Relaxed structures: P63/mmc PtSn(10-11) on Im-3m V(100)

1 cell of PtSn(10-11) on 3 of V(100), with [1-210] along [01-1]; the film is strained by +2.1% and −3.2% in the plane and +0.9% along its normal. The learned potential PET-MAD placed the film on the substrate, for up to three pairs of terminations. DFT then relaxed up to 6 Å on each side of the interface, with the rest of the substrate held and the rest of the film rigid, and the same atoms of each slab alone.

The interface (8 Pt, 8 Sn and 24 V atoms), relaxed in r2SCAN+rVV10:
40
Lattice="2.9789 2.9789 0 -5.9578 2.9789 0 0 0 35.84" pbc="T T F"
V -1.492 1.482 6.796
V -4.471 4.461 6.796
V -1.492 4.461 6.796
V -2.98 2.973 8.132
V -0.001 2.973 8.132
V -2.98 5.952 8.132
V -1.49 1.487 9.63
V -4.469 4.466 9.63
V -1.49 4.466 9.63
V -2.979 2.977 11.156
V 0 2.977 11.156
V -2.979 5.956 11.156
V -1.488 1.487 12.608
V 1.476 1.502 12.595
V -1.488 4.464 12.587
V -0.002 0.002 14.096
V -2.986 2.98 14.113
V -0.01 2.986 14.122
V -1.494 1.493 15.644
V 1.488 1.488 15.565
V -1.487 4.466 15.563
V -3.033 3.038 16.87
V 0.081 2.891 17.012
V -2.979 5.953 17.006
Pt -1.502 4.483 18.551
Sn -1.623 1.617 18.766
Sn -4.22 4.224 19.101
Pt 0.037 2.938 20.386
Sn -1.64 4.602 21.572
Pt -4.32 4.308 21.872
Sn -1.074 1.067 22.099
Pt -2.757 2.735 23.363
Sn -4.428 4.405 24.659
Pt -1.165 1.141 24.854
Sn -0.882 3.838 25.056
Pt -2.552 5.506 26.343
Sn -1.231 1.203 27.668
Pt -0.948 3.901 27.781
Sn -3.604 3.581 28.14
Pt 0.689 2.261 29.122

The strained slab of P63/mmc PtSn(10-11) alone (8 Pt and 8 Sn atoms), relaxed in r2SCAN+rVV10:
16
Lattice="2.9789 2.9789 0 -5.9578 2.9789 0 0 0 24" pbc="T T F"
Sn -1.851 1.843 6.779
Pt -1.615 4.593 7.072
Sn -4.225 4.221 7.168
Pt 0.066 2.914 8.419
Sn -1.629 4.592 9.739
Pt -4.342 4.311 9.969
Sn -1.073 1.056 10.152
Pt -2.737 2.73 11.458
Sn -4.404 4.394 12.754
Pt -1.141 1.13 12.949
Sn -0.859 3.827 13.15
Pt -2.529 5.496 14.438
Sn -1.207 1.192 15.763
Pt -0.925 3.89 15.876
Sn -3.581 3.57 16.235
Pt 0.713 2.25 17.217

The interface (8 Pt, 8 Sn and 24 V atoms), relaxed in r2SCAN+rVV10:
40
Lattice="2.9789 2.9789 0 -5.9578 2.9789 0 0 0 35.84" pbc="T T F"
V -1.492 1.482 6.793
V -4.471 4.461 6.793
V -1.492 4.461 6.793
V -2.98 2.973 8.129
V -0.001 2.973 8.129
V -2.98 5.952 8.129
V -1.49 1.487 9.628
V -4.469 4.466 9.628
V -1.49 4.466 9.628
V -2.979 2.977 11.153
V 0 2.977 11.153
V -2.979 5.956 11.153
V -1.506 1.504 12.598
V 1.483 1.496 12.609
V -1.495 4.472 12.618
V -0.018 0.019 14.13
V -2.997 3.001 14.131
V -0.018 2.997 14.111
V -1.507 1.512 15.588
V 1.472 1.507 15.57
V -1.524 4.509 15.605
V -0.049 0.048 17.001
V -0.077 3.06 16.955
V -2.915 2.917 17.113
Pt 1.456 1.511 18.394
Pt -2.868 2.831 19.791
Sn -0.193 3.125 19.774
Sn -2.596 5.551 20.136
Pt -1.329 1.279 21.465
Sn -3.002 2.939 22.669
Pt -2.702 5.625 22.909
Sn 0.545 2.38 23.129
Pt -1.141 4.041 24.418
Sn -2.798 5.697 25.709
Pt 0.461 2.438 25.885
Sn -2.251 2.172 26.12
Pt -3.941 3.856 27.465
Sn 0.356 2.545 28.702
Pt -2.243 2.161 28.806
Sn -2.003 4.9 29.096

The strained slab of P63/mmc PtSn(10-11) alone (8 Pt and 8 Sn atoms), relaxed in r2SCAN+rVV10:
16
Lattice="2.9789 2.9789 0 -5.9578 2.9789 0 0 0 24" pbc="T T F"
Pt 1.397 1.554 6.787
Sn -0.258 3.204 7.766
Pt -2.924 2.883 8.095
Sn -2.656 5.606 8.23
Pt -1.318 1.313 9.566
Sn -3.002 2.956 10.816
Pt -2.71 5.636 11.015
Sn 0.551 2.398 11.217
Pt -1.12 4.056 12.529
Sn -2.777 5.712 13.82
Pt 0.482 2.452 13.995
Sn -2.23 2.187 14.231
Pt -3.92 3.871 15.575
Sn 0.376 2.559 16.813
Pt -2.222 2.176 16.916
Sn -1.982 4.915 17.207
